Relaxed structures from a DFT study of AlH(N(CH3)3) adsorbed on Ru(0001)

They can include metastable forms and reference structures, such as a clean host or a free molecule. Learned potentials proposed many of the starting structures, and made any amorphous part.

A slab (AlC3H10NRu64), relaxed in rev-vdW-DF2 with the first 32 atoms held:
79
Lattice="10.8425 0 0 -5.4212 9.3898 0 0 0 25" pbc="T T F"
Ru 0 1.565 6
Ru 2.711 1.565 6
Ru 5.421 1.565 6
Ru 8.132 1.565 6
Ru -1.355 3.912 6
Ru 1.355 3.912 6
Ru 4.066 3.912 6
Ru 6.777 3.912 6
Ru -2.711 6.26 6
Ru 0 6.26 6
Ru 2.711 6.26 6
Ru 5.421 6.26 6
Ru -4.066 8.607 6
Ru -1.355 8.607 6
Ru 1.355 8.607 6
Ru 4.066 8.607 6
Ru 1.355 0.783 8.138
Ru 4.066 0.783 8.138
Ru 6.777 0.783 8.138
Ru 9.487 0.783 8.138
Ru 0 3.13 8.138
Ru 2.711 3.13 8.138
Ru 5.421 3.13 8.138
Ru 8.132 3.13 8.138
Ru -1.355 5.477 8.138
Ru 1.355 5.477 8.138
Ru 4.066 5.477 8.138
Ru 6.777 5.477 8.138
Ru -2.711 7.825 8.138
Ru 0 7.825 8.138
Ru 2.711 7.825 8.138
Ru 5.421 7.825 8.138
Ru -0.004 1.567 10.263
Ru 2.727 1.565 10.263
Ru 5.43 1.562 10.279
Ru 8.134 1.563 10.28
Ru -1.344 3.905 10.278
Ru 1.361 3.906 10.266
Ru 4.068 3.907 10.276
Ru 6.783 3.903 10.276
Ru -2.713 6.252 10.255
Ru 0.006 6.259 10.267
Ru 2.716 6.259 10.267
Ru 5.433 6.251 10.255
Ru -4.06 8.595 10.266
Ru -1.35 8.614 10.254
Ru 1.363 8.604 10.272
Ru 4.074 8.61 10.252
Ru 4.094 0.782 12.335
Ru 6.778 0.772 12.335
Ru 9.468 0.779 12.334
Ru -0.013 3.149 12.334
Ru 5.419 3.129 12.337
Ru 8.143 3.131 12.337
Ru 2.731 3.153 12.333
Ru -1.356 5.483 12.332
Ru 1.357 5.475 12.331
Ru 4.068 5.481 12.332
Ru 6.78 5.47 12.338
Ru -0.004 7.826 12.336
Ru 2.722 7.828 12.336
Ru 1.358 0.874 12.392
Ru -2.616 7.777 12.35
Ru 5.333 7.775 12.356
H 1.347 1.095 14.084
Al -4.059 8.582 14.16
H -3.104 6.632 16.18
H 5.956 6.605 16.213
N -4.024 8.542 16.171
H -1.917 8.765 16.208
H 0.16 0.865 16.349
H 2.587 0.903 16.309
H 4.708 8.699 16.294
C -3.995 7.117 16.599
C -2.803 9.247 16.643
C -5.247 9.212 16.689
H -3.974 7.061 17.7
H -2.751 9.207 17.744
H -5.254 9.177 17.791

A slab (AlC3H10NRu64), relaxed in rev-vdW-DF2 with the first 32 atoms held:
79
Lattice="10.8425 0 0 -5.4212 9.3898 0 0 0 25" pbc="T T F"
Ru 0 1.565 6
Ru 2.711 1.565 6
Ru 5.421 1.565 6
Ru 8.132 1.565 6
Ru -1.355 3.912 6
Ru 1.355 3.912 6
Ru 4.066 3.912 6
Ru 6.777 3.912 6
Ru -2.711 6.26 6
Ru 0 6.26 6
Ru 2.711 6.26 6
Ru 5.421 6.26 6
Ru -4.066 8.607 6
Ru -1.355 8.607 6
Ru 1.355 8.607 6
Ru 4.066 8.607 6
Ru 1.355 0.783 8.138
Ru 4.066 0.783 8.138
Ru 6.777 0.783 8.138
Ru 9.487 0.783 8.138
Ru 0 3.13 8.138
Ru 2.711 3.13 8.138
Ru 5.421 3.13 8.138
Ru 8.132 3.13 8.138
Ru -1.355 5.477 8.138
Ru 1.355 5.477 8.138
Ru 4.066 5.477 8.138
Ru 6.777 5.477 8.138
Ru -2.711 7.825 8.138
Ru 0 7.825 8.138
Ru 2.711 7.825 8.138
Ru 5.421 7.825 8.138
Ru 0.007 1.555 10.276
Ru 2.722 1.558 10.278
Ru 5.427 1.558 10.266
Ru 8.134 1.56 10.276
Ru -1.343 3.903 10.255
Ru 1.353 3.904 10.255
Ru 4.072 3.911 10.267
Ru 6.782 3.911 10.267
Ru 0.006 6.247 10.266
Ru -2.703 6.263 10.252
Ru 2.716 6.266 10.254
Ru 5.429 6.257 10.271
Ru -4.064 8.606 10.28
Ru -1.359 8.61 10.263
Ru 1.371 8.608 10.263
Ru 4.075 8.605 10.279
Ru 1.366 0.784 12.337
Ru 4.053 0.802 12.334
Ru 6.797 0.805 12.333
Ru 9.485 0.782 12.337
Ru 0.004 3.123 12.338
Ru 2.71 3.136 12.332
Ru 5.423 3.128 12.33
Ru 8.134 3.134 12.331
Ru 4.062 5.478 12.336
Ru 6.788 5.481 12.336
Ru -2.73 7.821 12.334
Ru 2.739 7.824 12.335
Ru 5.423 7.814 12.335
Ru -1.444 5.427 12.355
Ru 1.449 5.429 12.351
Ru 0.003 7.916 12.393
H -0.001 8.132 14.085
Al 0.006 6.232 14.16
H -0.913 4.252 16.167
H 0.87 4.254 16.197
N -0.024 6.177 16.17
H -2.136 6.361 16.218
H 2.083 6.37 16.285
H -1.245 7.905 16.318
H 1.183 7.91 16.358
C -0.029 4.749 16.589
C -1.256 6.859 16.65
C 1.188 6.863 16.689
H -0.048 4.685 17.689
H -1.303 6.814 17.751
H 1.201 6.819 17.791

A slab (AlC3H10NRu64), relaxed in rev-vdW-DF2 with the first 32 atoms held:
79
Lattice="10.8425 0 0 -5.4212 9.3898 0 0 0 25" pbc="T T F"
Ru 0 1.565 6
Ru 2.711 1.565 6
Ru 5.421 1.565 6
Ru 8.132 1.565 6
Ru -1.355 3.912 6
Ru 1.355 3.912 6
Ru 4.066 3.912 6
Ru 6.777 3.912 6
Ru -2.711 6.26 6
Ru 0 6.26 6
Ru 2.711 6.26 6
Ru 5.421 6.26 6
Ru -4.066 8.607 6
Ru -1.355 8.607 6
Ru 1.355 8.607 6
Ru 4.066 8.607 6
Ru 1.355 0.783 8.138
Ru 4.066 0.783 8.138
Ru 6.777 0.783 8.138
Ru 9.487 0.783 8.138
Ru 0 3.13 8.138
Ru 2.711 3.13 8.138
Ru 5.421 3.13 8.138
Ru 8.132 3.13 8.138
Ru -1.355 5.477 8.138
Ru 1.355 5.477 8.138
Ru 4.066 5.477 8.138
Ru 6.777 5.477 8.138
Ru -2.711 7.825 8.138
Ru 0 7.825 8.138
Ru 2.711 7.825 8.138
Ru 5.421 7.825 8.138
Ru 0.002 1.56 10.276
Ru 2.717 1.555 10.276
Ru 5.432 1.558 10.278
Ru 8.138 1.558 10.266
Ru -1.35 3.911 10.267
Ru 1.367 3.903 10.254
Ru 4.063 3.904 10.256
Ru 6.782 3.912 10.268
Ru 2.717 6.247 10.266
Ru -2.703 6.257 10.272
Ru 0.008 6.263 10.252
Ru 5.426 6.266 10.255
Ru -4.057 8.605 10.279
Ru -1.353 8.606 10.28
Ru 1.351 8.61 10.263
Ru 4.082 8.608 10.263
Ru 1.353 0.782 12.337
Ru 4.076 0.783 12.337
Ru 6.764 0.802 12.334
Ru 9.507 0.805 12.333
Ru 0.002 3.134 12.331
Ru 2.713 3.123 12.338
Ru 5.42 3.135 12.332
Ru 8.133 3.128 12.331
Ru -1.344 5.481 12.336
Ru 6.773 5.478 12.336
Ru -2.708 7.814 12.335
Ru -0.02 7.821 12.333
Ru 5.45 7.824 12.335
Ru 1.266 5.427 12.352
Ru 4.159 5.43 12.354
Ru 2.713 7.916 12.393
H 2.71 8.134 14.084
Al 2.716 6.234 14.161
H 1.674 4.265 16.109
H 0.459 6.377 16.075
N 2.568 6.186 16.167
H 1.344 7.918 16.233
H 3.451 4.259 16.26
H 4.664 6.374 16.421
H 3.764 7.917 16.428
C 2.53 4.759 16.588
C 1.309 6.872 16.565
C 3.746 6.871 16.762
H 2.437 4.699 17.685
H 1.191 6.829 17.66
H 3.686 6.831 17.863
